Relaxed structures from a DFT study of interstitial Mo inside the layer in free-standing monolayer 2H-MoTe2

They can include metastable forms and reference structures, such as a clean host or a free molecule. Learned potentials proposed many of the starting structures, and made any amorphous part.

A slab (Mo37Te72, charge +2), relaxed in r2SCAN+rVV10:
109
Lattice="21.2375 0 0 -10.6187 18.3922 0 0 0 20" pbc="T T F"
Te -1.763 5.294 8.061
Te -8.685 17.283 8.062
Te 5.16 17.283 8.062
Te 3.582 2.038 8.205
Te 14.131 2.038 8.204
Te 0.062 2.078 8.229
Te 7.103 2.055 8.197
Te 10.609 2.054 8.196
Te 17.65 2.08 8.233
Te 1.786 5.147 8.205
Te 5.325 5.118 8.212
Te 8.856 5.12 8.199
Te 12.387 5.118 8.213
Te 15.925 5.148 8.202
Te -3.551 8.218 8.214
Te 0.025 8.218 8.212
Te 3.561 8.189 8.197
Te 7.092 8.175 8.2
Te 10.619 8.175 8.198
Te 14.15 8.19 8.197
Te -5.299 11.247 8.195
Te 1.773 11.246 8.196
Te 5.314 11.225 8.197
Te 8.856 11.233 8.214
Te 12.397 11.226 8.198
Te -1.763 11.255 8.2
Te -7.047 14.274 8.215
Te -3.523 14.303 8.201
Te -0.003 14.303 8.2
Te 3.521 14.273 8.214
Te 7.06 14.283 8.206
Te 10.651 14.283 8.204
Te 8.856 17.31 8.232
Te -5.259 17.37 8.213
Te -1.763 17.369 8.196
Te 1.733 17.37 8.214
Mo 7.115 0.017 10.002
Mo 10.596 0.018 10.002
Mo 19.476 1.025 9.999
Mo 1.852 3.112 9.999
Mo 5.336 3.059 10.001
Mo 8.857 3.081 10.002
Mo 12.376 3.057 10
Mo 15.857 3.116 9.999
Mo -1.76 3.516 9.998
Mo 7.094 6.139 10.002
Mo 10.617 6.14 10.001
Mo -3.51 6.151 9.999
Mo -0.018 6.154 10
Mo 3.547 6.156 10.001
Mo 14.167 6.157 10
Mo -1.762 9.222 10.001
Mo 1.802 9.218 10.002
Mo 5.327 9.194 10.003
Mo 8.857 9.189 10.002
Mo 12.384 9.194 10.002
Mo 15.908 9.22 10.002
Mo 3.544 12.233 10.003
Mo 14.169 12.233 10.002
Mo -3.533 12.265 10.003
Mo 0.006 12.266 10.003
Mo 7.066 12.254 10.002
Mo 10.645 12.255 10.002
Mo 8.857 15.242 10.001
Mo -8.816 15.343 10.001
Mo -5.283 15.32 10.002
Mo -1.762 15.33 10.003
Mo 1.756 15.318 10.002
Mo 5.287 15.343 10.001
Mo -10.223 18.173 9.999
Mo 6.701 18.171 9.999
Mo -7.068 18.365 10.001
Mo 3.544 18.366 10
Te 3.58 2.039 11.796
Te 14.132 2.038 11.796
Te 0.061 2.079 11.768
Te 7.102 2.055 11.806
Te 10.61 2.055 11.807
Te 17.65 2.08 11.764
Te 1.785 5.147 11.795
Te 5.325 5.118 11.791
Te 8.856 5.12 11.804
Te 12.388 5.117 11.789
Te 15.926 5.147 11.797
Te -3.551 8.216 11.788
Te 0.025 8.216 11.79
Te 3.561 8.188 11.807
Te 7.092 8.174 11.805
Te 10.62 8.174 11.805
Te 14.151 8.188 11.806
Te -5.299 11.245 11.81
Te 1.773 11.245 11.809
Te 5.315 11.225 11.808
Te 8.856 11.234 11.791
Te 12.397 11.225 11.807
Te -1.763 11.254 11.805
Te -7.048 14.274 11.79
Te -3.524 14.303 11.805
Te -0.002 14.304 11.806
Te 3.522 14.274 11.791
Te 7.061 14.284 11.797
Te 10.65 14.284 11.798
Te 8.856 17.311 11.767
Te -5.26 17.371 11.791
Te -1.763 17.37 11.809
Te 1.735 17.371 11.789
Te -1.764 5.292 11.937
Te -8.687 17.284 11.939
Te 5.161 17.285 11.938

A slab (Mo37Te72, charge +2, net moment 2 μB), relaxed in r2SCAN+rVV10:
109
Lattice="21.2375 0 0 -10.6187 18.3922 0 0 0 20" pbc="T T F"
Te 0.002 2.256 8.135
Te -1.772 5.3 8.104
Te 1.775 5.3 8.105
Te -5.162 17.284 8.094
Te 5.163 17.284 8.094
Te 7.071 2.028 8.204
Te 10.62 2.048 8.193
Te 14.169 2.028 8.205
Te 5.301 5.098 8.203
Te 8.846 5.098 8.21
Te 12.394 5.098 8.21
Te 15.939 5.098 8.203
Te -3.566 8.209 8.21
Te 3.568 8.209 8.21
Te 7.093 8.16 8.194
Te 10.62 8.161 8.199
Te 14.146 8.16 8.194
Te 0.001 8.256 8.199
Te -5.308 11.223 8.194
Te -1.765 11.25 8.19
Te 1.766 11.25 8.19
Te 5.31 11.224 8.194
Te 8.848 11.224 8.208
Te 12.391 11.224 8.208
Te -7.008 14.253 8.171
Te -3.505 14.266 8.206
Te 0.001 14.294 8.191
Te 3.506 14.266 8.206
Te 7.009 14.254 8.172
Te 10.62 14.301 8.217
Te -8.751 17.268 8.202
Te 8.753 17.268 8.202
Te -1.742 17.362 8.206
Te 1.743 17.362 8.206
Te 3.461 1.991 8.302
Te 17.78 1.991 8.302
Mo 10.62 0.016 10
Mo 1.465 0.84 10
Mo 19.776 0.84 10
Mo 8.847 3.044 10
Mo 12.393 3.045 10
Mo 5.315 3.062 10
Mo 15.925 3.062 10
Mo -1.696 3.452 10
Mo 1.699 3.452 10
Mo -3.53 6.15 10
Mo 7.064 6.125 10
Mo 10.62 6.123 10
Mo 14.175 6.125 10
Mo 0.001 6.21 10
Mo 3.532 6.15 10
Mo -1.779 9.231 10
Mo 1.78 9.231 10
Mo 5.344 9.199 10
Mo 8.851 9.176 10
Mo 12.389 9.176 10
Mo 15.896 9.199 10
Mo -7.058 12.248 10
Mo -3.532 12.229 10
Mo 3.533 12.229 10
Mo 7.06 12.248 10
Mo 10.62 12.247 10
Mo 0.001 12.262 10
Mo -8.743 15.207 10
Mo 8.745 15.207 10
Mo -5.267 15.314 10
Mo -1.749 15.311 10
Mo 1.75 15.311 10
Mo 5.268 15.314 10
Mo -6.794 18.116 10
Mo 6.796 18.117 10
Mo -3.533 18.362 10
Mo 3.535 18.361 10
Te 3.46 1.991 11.698
Te 17.779 1.991 11.698
Te 7.071 2.028 11.795
Te 10.62 2.048 11.806
Te 14.169 2.028 11.795
Te 5.301 5.098 11.796
Te 8.846 5.098 11.789
Te 12.394 5.098 11.789
Te 15.939 5.098 11.796
Te -3.566 8.209 11.789
Te 3.568 8.209 11.789
Te 7.093 8.16 11.806
Te 10.62 8.161 11.801
Te 14.146 8.16 11.806
Te 0.001 8.256 11.801
Te -5.308 11.223 11.806
Te -1.765 11.249 11.81
Te 1.766 11.25 11.81
Te 5.31 11.223 11.806
Te 8.848 11.224 11.792
Te 12.391 11.224 11.792
Te -7.008 14.253 11.829
Te -3.504 14.266 11.794
Te 0.001 14.294 11.809
Te 3.506 14.266 11.794
Te 7.009 14.254 11.828
Te 10.62 14.301 11.783
Te -8.751 17.268 11.797
Te 8.753 17.268 11.797
Te -1.742 17.362 11.794
Te 1.743 17.362 11.794
Te 0.002 2.256 11.865
Te -1.773 5.3 11.895
Te 1.774 5.3 11.895
Te -5.162 17.284 11.906
Te 5.163 17.284 11.906

A slab (Mo37Te72, charge +2), relaxed in r2SCAN+rVV10:
109
Lattice="21.2375 0 0 -10.6187 18.3922 0 0 0 20" pbc="T T F"
Te 0 2.201 8.134
Te -1.774 5.271 8.108
Te 1.775 5.27 8.109
Te -5.122 17.275 8.094
Te 5.124 17.275 8.093
Te 7.082 2.026 8.203
Te 10.62 2.047 8.194
Te 14.157 2.026 8.203
Te 5.306 5.09 8.204
Te 8.849 5.105 8.211
Te 12.39 5.106 8.211
Te 15.932 5.092 8.204
Te -3.57 8.197 8.214
Te 0.001 8.231 8.198
Te 3.571 8.196 8.214
Te 7.098 8.17 8.197
Te 10.619 8.178 8.198
Te 14.141 8.171 8.197
Te -5.314 11.23 8.194
Te -1.765 11.229 8.193
Te 1.767 11.229 8.193
Te 5.316 11.23 8.194
Te 8.861 11.256 8.211
Te 12.378 11.256 8.211
Te -3.479 14.245 8.189
Te 3.481 14.245 8.189
Te -6.999 14.284 8.214
Te 0.001 14.274 8.187
Te 7.001 14.284 8.215
Te 10.62 14.359 8.179
Te -8.686 17.272 8.163
Te -1.731 17.347 8.208
Te 1.734 17.347 8.209
Te 8.689 17.272 8.163
Te 3.472 1.971 8.309
Te 17.766 1.973 8.308
Mo 10.619 0.01 10
Mo 1.474 0.805 10
Mo 19.765 0.805 10
Mo 8.851 3.049 10
Mo 12.388 3.05 10
Mo 5.324 3.052 10
Mo 15.914 3.053 10
Mo -1.692 3.415 10
Mo 1.691 3.414 10
Mo -3.532 6.133 10
Mo 3.534 6.132 10
Mo 7.067 6.13 10
Mo 10.62 6.138 10
Mo 14.171 6.131 10
Mo 0 6.186 10
Mo -1.777 9.209 10
Mo 1.779 9.209 10
Mo 5.346 9.203 10
Mo 8.857 9.2 10
Mo 12.382 9.2 10
Mo 15.893 9.204 10
Mo -3.53 12.225 10
Mo 0.001 12.246 10
Mo 3.532 12.225 10
Mo -7.067 12.254 10
Mo 7.069 12.254 10
Mo 10.619 12.322 10
Mo -8.803 15.261 10
Mo -5.189 15.312 10
Mo -1.742 15.286 10
Mo 1.744 15.286 10
Mo 5.191 15.313 10
Mo 8.805 15.262 10
Mo -6.777 18.088 10
Mo 6.779 18.087 10
Mo -3.514 18.361 10
Mo 3.517 18.362 10
Te 3.472 1.972 11.691
Te 17.767 1.973 11.691
Te 7.082 2.026 11.797
Te 10.62 2.047 11.807
Te 14.157 2.026 11.797
Te 5.306 5.09 11.796
Te 8.849 5.105 11.789
Te 12.39 5.106 11.789
Te 15.933 5.091 11.796
Te -3.57 8.196 11.786
Te 0.001 8.231 11.802
Te 3.571 8.196 11.786
Te 7.098 8.17 11.803
Te 10.619 8.178 11.803
Te 14.141 8.17 11.803
Te -5.314 11.23 11.806
Te -1.765 11.229 11.807
Te 1.767 11.229 11.807
Te 5.316 11.23 11.806
Te 8.861 11.256 11.79
Te 12.378 11.256 11.789
Te -3.479 14.245 11.811
Te 3.481 14.245 11.811
Te -6.999 14.284 11.786
Te 0.001 14.274 11.813
Te 7.001 14.284 11.785
Te 10.62 14.359 11.821
Te -8.685 17.272 11.837
Te -1.731 17.347 11.792
Te 1.734 17.348 11.791
Te 8.688 17.272 11.837
Te 0 2.201 11.865
Te -1.774 5.271 11.891
Te 1.775 5.27 11.89
Te -5.122 17.275 11.906
Te 5.124 17.275 11.907

A slab (Mo37Te72, net moment 2 μB), relaxed in r2SCAN+rVV10:
109
Lattice="21.2375 0 0 -10.6187 18.3922 0 0 0 20" pbc="T T F"
Te 0.001 2.28 8.138
Te -1.776 5.308 8.112
Te 1.778 5.308 8.112
Te -5.156 17.273 8.109
Te 5.157 17.273 8.109
Te 7.065 2.024 8.209
Te 10.619 2.044 8.2
Te 14.174 2.023 8.21
Te 5.294 5.095 8.211
Te 8.844 5.099 8.213
Te 12.395 5.099 8.213
Te 15.945 5.095 8.211
Te -3.56 8.216 8.206
Te 3.562 8.216 8.205
Te 7.088 8.162 8.198
Te 10.62 8.169 8.208
Te 14.152 8.161 8.198
Te 0.001 8.26 8.201
Te -5.299 11.223 8.199
Te -1.761 11.248 8.189
Te 1.763 11.248 8.189
Te 5.301 11.223 8.199
Te 8.841 11.233 8.21
Te 12.399 11.233 8.21
Te -6.974 14.248 8.156
Te 6.976 14.248 8.155
Te -3.484 14.259 8.198
Te 0.001 14.286 8.19
Te 3.487 14.259 8.199
Te -8.764 17.259 8.228
Te 8.765 17.26 8.229
Te -1.739 17.354 8.207
Te 1.74 17.354 8.206
Te 3.455 1.976 8.3
Te 17.784 1.976 8.3
Te 10.619 14.316 8.256
Mo 10.62 0.005 10
Mo 1.437 0.861 10
Mo 19.802 0.863 10
Mo 8.844 3.045 10
Mo 12.395 3.046 10
Mo 5.304 3.053 10
Mo 15.935 3.054 10
Mo 1.713 3.45 10
Mo -1.71 3.45 10
Mo 7.065 6.125 10
Mo 10.62 6.123 10
Mo 14.175 6.125 10
Mo -3.529 6.173 10
Mo 0.001 6.228 10
Mo 3.531 6.174 10
Mo -1.778 9.235 10
Mo 1.78 9.235 10
Mo 5.331 9.196 10
Mo 8.841 9.182 10
Mo 12.398 9.182 10
Mo 15.908 9.196 10
Mo -7.043 12.249 10
Mo -3.518 12.23 10
Mo 3.519 12.23 10
Mo 7.045 12.249 10
Mo 10.619 12.226 10
Mo 0.001 12.257 10
Mo -8.678 15.182 10
Mo 8.679 15.182 10
Mo -5.218 15.296 10
Mo -1.74 15.299 10
Mo 1.741 15.3 10
Mo 5.221 15.295 10
Mo -6.801 18.121 10
Mo 6.801 18.124 10.001
Mo -3.518 18.355 10
Mo 3.518 18.354 10
Te 3.455 1.976 11.7
Te 17.784 1.976 11.701
Te 10.619 14.316 11.744
Te 7.065 2.024 11.791
Te 10.619 2.044 11.8
Te 14.174 2.023 11.79
Te 5.294 5.095 11.789
Te 8.844 5.099 11.787
Te 12.395 5.099 11.787
Te 15.945 5.095 11.79
Te -3.56 8.216 11.795
Te 3.562 8.216 11.795
Te 7.088 8.162 11.802
Te 10.62 8.169 11.793
Te 14.152 8.162 11.802
Te 0.001 8.26 11.8
Te -5.299 11.223 11.801
Te -1.761 11.248 11.811
Te 1.763 11.248 11.811
Te 5.301 11.223 11.801
Te 8.841 11.233 11.79
Te 12.399 11.233 11.79
Te -6.974 14.248 11.844
Te 6.976 14.248 11.846
Te -3.484 14.259 11.802
Te 0.001 14.286 11.81
Te 3.486 14.259 11.801
Te -8.765 17.259 11.771
Te 8.765 17.26 11.771
Te -1.739 17.354 11.793
Te 1.74 17.354 11.794
Te 0.001 2.28 11.861
Te -1.776 5.308 11.889
Te 1.778 5.308 11.888
Te -5.156 17.273 11.891
Te 5.157 17.273 11.891

A slab (Mo37Te72, net moment 4 μB), relaxed in r2SCAN+rVV10:
109
Lattice="21.2375 0 0 -10.6187 18.3922 0 0 0 20" pbc="T T F"
Te 0.002 2.27 8.119
Te -1.772 5.291 8.121
Te 1.776 5.289 8.12
Te -6.969 14.246 8.15
Te -5.159 17.276 8.107
Te 5.163 17.276 8.107
Te 7.066 2.024 8.206
Te 10.62 2.045 8.199
Te 14.174 2.025 8.206
Te 5.294 5.092 8.207
Te 8.844 5.098 8.214
Te 12.396 5.099 8.214
Te 15.946 5.095 8.207
Te -3.557 8.209 8.207
Te 3.56 8.208 8.206
Te 7.09 8.163 8.199
Te 10.621 8.172 8.208
Te 14.151 8.164 8.2
Te 0.002 8.252 8.2
Te -5.297 11.22 8.199
Te -1.759 11.245 8.19
Te 1.764 11.245 8.19
Te 5.302 11.22 8.199
Te 8.847 11.244 8.211
Te 12.395 11.244 8.211
Te 6.974 14.246 8.15
Te -3.485 14.26 8.202
Te 0.003 14.287 8.19
Te 3.49 14.26 8.201
Te -8.747 17.259 8.179
Te 8.751 17.259 8.178
Te -1.739 17.356 8.207
Te 1.744 17.356 8.207
Te 3.45 1.97 8.32
Te 17.787 1.973 8.32
Te 10.621 14.352 8.265
Mo 10.621 0.008 10
Mo 1.409 0.791 10.001
Mo 19.832 0.79 10
Mo 8.845 3.044 10
Mo 12.395 3.044 10
Mo 5.313 3.054 10
Mo 15.926 3.056 10
Mo -1.71 3.418 10
Mo 1.712 3.418 10.001
Mo 7.064 6.124 10
Mo 10.62 6.125 10
Mo 14.176 6.125 10
Mo -3.531 6.167 10
Mo 0.003 6.223 10
Mo 3.534 6.165 10
Mo -1.775 9.231 10
Mo 1.779 9.231 10
Mo 5.331 9.194 9.999
Mo 8.845 9.189 9.999
Mo 12.396 9.19 10
Mo 15.911 9.195 10
Mo -3.517 12.229 10
Mo 3.522 12.229 9.999
Mo 10.621 12.249 10
Mo -7.041 12.253 10
Mo 0.003 12.258 10
Mo 7.046 12.252 10
Mo -8.647 15.206 10
Mo 8.652 15.207 10
Mo -5.229 15.296 10
Mo -1.738 15.302 10
Mo 1.744 15.302 10
Mo 5.233 15.296 10
Mo -6.807 18.11 10
Mo 6.811 18.109 10
Mo -3.52 18.357 10
Mo 3.524 18.358 10
Te 3.451 1.97 11.681
Te 17.787 1.973 11.681
Te 10.621 14.352 11.735
Te 7.067 2.024 11.794
Te 10.62 2.045 11.801
Te 14.174 2.025 11.794
Te 5.295 5.093 11.793
Te 8.844 5.099 11.786
Te 12.396 5.099 11.786
Te 15.945 5.095 11.793
Te -3.557 8.209 11.794
Te 3.56 8.208 11.793
Te 7.09 8.163 11.8
Te 10.62 8.172 11.792
Te 14.151 8.164 11.8
Te 0.003 8.252 11.8
Te -5.297 11.221 11.801
Te -1.759 11.245 11.81
Te 1.764 11.245 11.809
Te 5.302 11.219 11.8
Te 8.847 11.243 11.788
Te 12.395 11.244 11.789
Te 6.974 14.245 11.849
Te -3.485 14.261 11.799
Te 0.003 14.287 11.81
Te 3.49 14.26 11.798
Te -8.747 17.258 11.822
Te 8.751 17.258 11.823
Te -1.739 17.356 11.793
Te 1.743 17.356 11.792
Te 0.002 2.27 11.882
Te -1.772 5.291 11.88
Te 1.777 5.289 11.881
Te -6.969 14.245 11.851
Te -5.158 17.276 11.893
Te 5.163 17.276 11.893

A slab (Mo37Te72), relaxed in r2SCAN+rVV10:
109
Lattice="21.2375 0 0 -10.6187 18.3922 0 0 0 20" pbc="T T F"
Te -0.002 2.309 8.134
Te -1.778 5.325 8.108
Te 1.774 5.325 8.109
Te -5.19 17.277 8.104
Te 5.185 17.277 8.105
Te 7.055 2.022 8.21
Te 10.616 2.036 8.197
Te 14.177 2.022 8.21
Te 5.29 5.094 8.205
Te 8.839 5.09 8.215
Te 12.394 5.09 8.215
Te 15.942 5.095 8.205
Te 10.616 8.15 8.197
Te -3.568 8.222 8.21
Te 3.563 8.222 8.209
Te 7.082 8.157 8.203
Te 14.151 8.157 8.203
Te -0.002 8.272 8.194
Te -5.307 11.229 8.184
Te 5.302 11.229 8.184
Te 8.835 11.209 8.218
Te 12.397 11.209 8.218
Te -1.769 11.256 8.195
Te 1.764 11.255 8.195
Te 10.616 14.228 8.167
Te -7.043 14.269 8.216
Te -3.508 14.262 8.199
Te -0.002 14.294 8.189
Te 3.504 14.261 8.199
Te 7.039 14.269 8.216
Te -8.835 17.269 8.246
Te 8.829 17.27 8.246
Te -1.755 17.353 8.214
Te 1.75 17.353 8.213
Te 3.442 1.983 8.3
Te 17.79 1.984 8.3
Mo 10.616 0.004 10
Mo 1.424 0.892 10
Mo 19.807 0.895 10
Mo 8.842 3.035 10
Mo 12.391 3.036 10
Mo 5.297 3.059 10
Mo 15.936 3.06 10
Mo -1.712 3.48 10
Mo 1.708 3.478 10
Mo 7.054 6.115 10
Mo 10.616 6.116 10
Mo 14.179 6.116 10
Mo -3.54 6.172 10
Mo -0.002 6.245 10
Mo 3.535 6.172 10
Mo -1.777 9.236 10
Mo 1.773 9.236 10
Mo 5.329 9.213 10
Mo 8.851 9.155 10
Mo 12.381 9.155 10
Mo 15.903 9.213 10
Mo -7.039 12.223 10
Mo -3.538 12.23 10
Mo 3.534 12.23 10
Mo 7.034 12.223 10
Mo 10.616 12.23 10
Mo -0.002 12.268 10
Mo 8.874 15.17 10
Mo 12.359 15.17 10
Mo -5.233 15.315 10
Mo -1.754 15.293 10
Mo 1.749 15.294 10
Mo 5.229 15.315 10
Mo -6.838 18.114 10
Mo 6.832 18.116 10
Mo -3.548 18.358 10
Mo 3.542 18.357 10
Te 3.442 1.983 11.7
Te 17.79 1.984 11.701
Te 7.056 2.022 11.79
Te 10.616 2.036 11.803
Te 14.177 2.022 11.789
Te 5.29 5.094 11.795
Te 8.839 5.09 11.784
Te 12.394 5.09 11.785
Te 15.942 5.095 11.795
Te 10.616 8.15 11.803
Te -3.568 8.222 11.79
Te 3.563 8.222 11.791
Te 7.082 8.157 11.797
Te 14.15 8.157 11.797
Te -0.002 8.272 11.806
Te -5.307 11.229 11.816
Te 5.302 11.229 11.816
Te 8.835 11.209 11.782
Te 12.397 11.209 11.782
Te -1.769 11.256 11.805
Te 1.764 11.256 11.805
Te 10.616 14.228 11.833
Te -7.043 14.269 11.784
Te -3.508 14.262 11.801
Te -0.002 14.294 11.811
Te 3.504 14.262 11.801
Te 7.039 14.269 11.784
Te -8.835 17.269 11.755
Te 8.829 17.27 11.754
Te -1.755 17.353 11.786
Te 1.75 17.353 11.786
Te -0.002 2.309 11.866
Te -1.778 5.325 11.892
Te 1.774 5.325 11.891
Te -5.19 17.278 11.896
Te 5.185 17.277 11.895

A slab (Mo37Te72, charge +1, net moment 1 μB), relaxed in r2SCAN+rVV10:
109
Lattice="21.2375 0 0 -10.6187 18.3922 0 0 0 20" pbc="T T F"
Te 0 2.268 8.129
Te -1.773 5.309 8.107
Te 1.775 5.309 8.108
Te -5.162 17.278 8.102
Te 5.163 17.279 8.102
Te 7.067 2.025 8.207
Te 10.619 2.042 8.196
Te 14.171 2.025 8.208
Te 5.298 5.094 8.205
Te 8.845 5.096 8.213
Te 12.394 5.096 8.212
Te 15.94 5.095 8.205
Te -3.567 8.213 8.211
Te 3.568 8.214 8.21
Te 7.091 8.161 8.198
Te 10.619 8.16 8.198
Te 14.148 8.161 8.199
Te 0.001 8.262 8.195
Te -5.308 11.228 8.191
Te -1.766 11.249 8.193
Te 1.767 11.249 8.192
Te 5.309 11.228 8.191
Te 8.847 11.224 8.211
Te 12.391 11.224 8.211
Te -7.014 14.267 8.2
Te -3.495 14.26 8.196
Te 0.001 14.29 8.189
Te 3.496 14.26 8.196
Te 7.015 14.267 8.199
Te 10.619 14.284 8.189
Te -8.766 17.27 8.219
Te 8.766 17.27 8.219
Te -1.743 17.355 8.209
Te 1.744 17.355 8.209
Te 3.452 1.986 8.303
Te 17.786 1.986 8.302
Mo 10.619 0.008 10
Mo 1.442 0.871 10
Mo 19.795 0.873 10
Mo 8.846 3.043 10
Mo 12.392 3.043 10
Mo 5.309 3.059 10
Mo 15.929 3.059 10
Mo -1.696 3.463 10
Mo 1.696 3.461 10
Mo 7.062 6.123 10
Mo 10.619 6.124 10
Mo 14.176 6.122 10
Mo -3.534 6.158 10
Mo 0.001 6.227 10
Mo 3.535 6.158 10
Mo -1.777 9.23 10
Mo 1.778 9.23 10
Mo 5.339 9.206 10
Mo 8.854 9.174 10
Mo 12.384 9.174 10
Mo 15.899 9.206 10
Mo -7.055 12.237 10
Mo -3.532 12.232 10
Mo 3.533 12.232 10
Mo 7.056 12.237 10
Mo 0.001 12.262 10
Mo 10.619 12.255 10
Mo 8.809 15.199 10
Mo 12.428 15.199 10
Mo -5.222 15.311 10
Mo -1.748 15.297 10
Mo 1.749 15.298 10
Mo 5.224 15.311 10
Mo -6.808 18.116 10
Mo 6.808 18.118 10
Mo -3.53 18.36 10
Mo 3.531 18.36 10
Te 3.452 1.986 11.697
Te 17.786 1.986 11.698
Te 7.067 2.025 11.793
Te 10.619 2.042 11.804
Te 14.171 2.025 11.793
Te 5.298 5.095 11.795
Te 8.845 5.096 11.787
Te 12.394 5.096 11.788
Te 15.94 5.095 11.795
Te -3.567 8.214 11.79
Te 3.568 8.214 11.789
Te 7.091 8.161 11.801
Te 10.619 8.16 11.802
Te 14.148 8.161 11.801
Te 0.001 8.262 11.805
Te -5.308 11.228 11.809
Te -1.766 11.249 11.807
Te 1.767 11.249 11.807
Te 5.309 11.228 11.808
Te 8.847 11.224 11.789
Te 12.391 11.224 11.789
Te -7.014 14.267 11.8
Te -3.495 14.26 11.804
Te 0.001 14.29 11.81
Te 3.496 14.26 11.803
Te 7.015 14.267 11.801
Te 10.619 14.284 11.811
Te -8.766 17.27 11.781
Te 8.766 17.27 11.781
Te -1.743 17.355 11.791
Te 1.744 17.355 11.791
Te 0 2.268 11.871
Te -1.773 5.309 11.893
Te 1.775 5.309 11.893
Te -5.162 17.279 11.898
Te 5.162 17.278 11.898

A slab (Mo37Te72, charge +1, net moment 1 μB), relaxed in r2SCAN+rVV10:
109
Lattice="21.2375 0 0 -10.6187 18.3922 0 0 0 20" pbc="T T F"
Te -8.673 17.266 8.043
Te -1.779 5.301 8.076
Te 5.136 17.278 8.076
Te 3.573 2.024 8.202
Te 7.097 2.045 8.198
Te 10.607 2.045 8.198
Te 14.136 2.03 8.205
Te 0.028 2.118 8.234
Te 17.678 2.053 8.246
Te 1.776 5.142 8.212
Te 5.316 5.107 8.214
Te 8.851 5.11 8.199
Te 12.387 5.107 8.214
Te 15.926 5.131 8.205
Te -3.557 8.219 8.21
Te 0.018 8.221 8.207
Te 3.553 8.183 8.196
Te 7.085 8.167 8.202
Te 10.616 8.166 8.2
Te 14.149 8.179 8.198
Te -5.302 11.239 8.192
Te -1.769 11.25 8.198
Te 1.765 11.24 8.195
Te 5.306 11.219 8.196
Te 8.851 11.23 8.213
Te 12.393 11.218 8.198
Te -7.047 14.26 8.211
Te -3.528 14.295 8.199
Te -0.011 14.295 8.199
Te 3.506 14.262 8.207
Te 7.051 14.278 8.213
Te 10.65 14.281 8.203
Te 8.797 17.304 8.233
Te -5.257 17.36 8.211
Te -1.768 17.36 8.192
Te 1.72 17.358 8.21
Mo 7.116 0.004 10
Mo 10.587 0.004 10
Mo 19.541 0.975 10
Mo 5.327 3.045 10
Mo 12.376 3.047 10
Mo 1.855 3.097 10
Mo 8.852 3.072 10
Mo 15.866 3.098 10
Mo -1.739 3.51 10
Mo 7.089 6.128 10
Mo 10.613 6.13 10
Mo 14.165 6.147 10
Mo -3.526 6.166 10
Mo -0.027 6.175 10
Mo 3.542 6.155 10
Mo -1.767 9.222 10
Mo 1.793 9.215 10
Mo 5.316 9.189 10
Mo 8.853 9.184 10
Mo 12.382 9.184 10
Mo 15.906 9.217 10
Mo 3.533 12.228 10
Mo 7.057 12.241 10
Mo 14.17 12.223 10
Mo -3.538 12.258 10
Mo -0.002 12.259 10
Mo 10.642 12.25 10
Mo 8.861 15.233 10
Mo -8.807 15.32 10
Mo -5.286 15.309 10
Mo -1.769 15.323 10
Mo 1.747 15.307 10
Mo 5.255 15.323 10
Mo -10.163 18.122 10
Mo 6.707 18.137 10
Mo -7.055 18.355 10
Mo 3.513 18.358 10
Te 3.573 2.024 11.798
Te 7.097 2.045 11.802
Te 10.607 2.045 11.802
Te 14.136 2.03 11.795
Te 0.028 2.118 11.766
Te 17.679 2.053 11.753
Te 1.775 5.142 11.787
Te 5.315 5.106 11.786
Te 8.851 5.11 11.801
Te 12.387 5.107 11.786
Te 15.926 5.131 11.795
Te -3.557 8.219 11.79
Te 0.018 8.22 11.793
Te 3.552 8.183 11.805
Te 7.085 8.167 11.798
Te 10.616 8.166 11.801
Te 14.149 8.179 11.803
Te -5.302 11.239 11.808
Te -1.769 11.25 11.803
Te 1.765 11.24 11.806
Te 5.306 11.219 11.804
Te 8.851 11.23 11.787
Te 12.393 11.218 11.802
Te -7.047 14.26 11.79
Te -3.528 14.295 11.801
Te -0.011 14.295 11.802
Te 3.507 14.262 11.794
Te 7.051 14.279 11.788
Te 10.65 14.281 11.797
Te 8.797 17.304 11.767
Te -5.257 17.36 11.789
Te -1.768 17.36 11.809
Te 1.72 17.359 11.79
Te -1.779 5.301 11.923
Te 5.136 17.278 11.924
Te -8.673 17.266 11.957
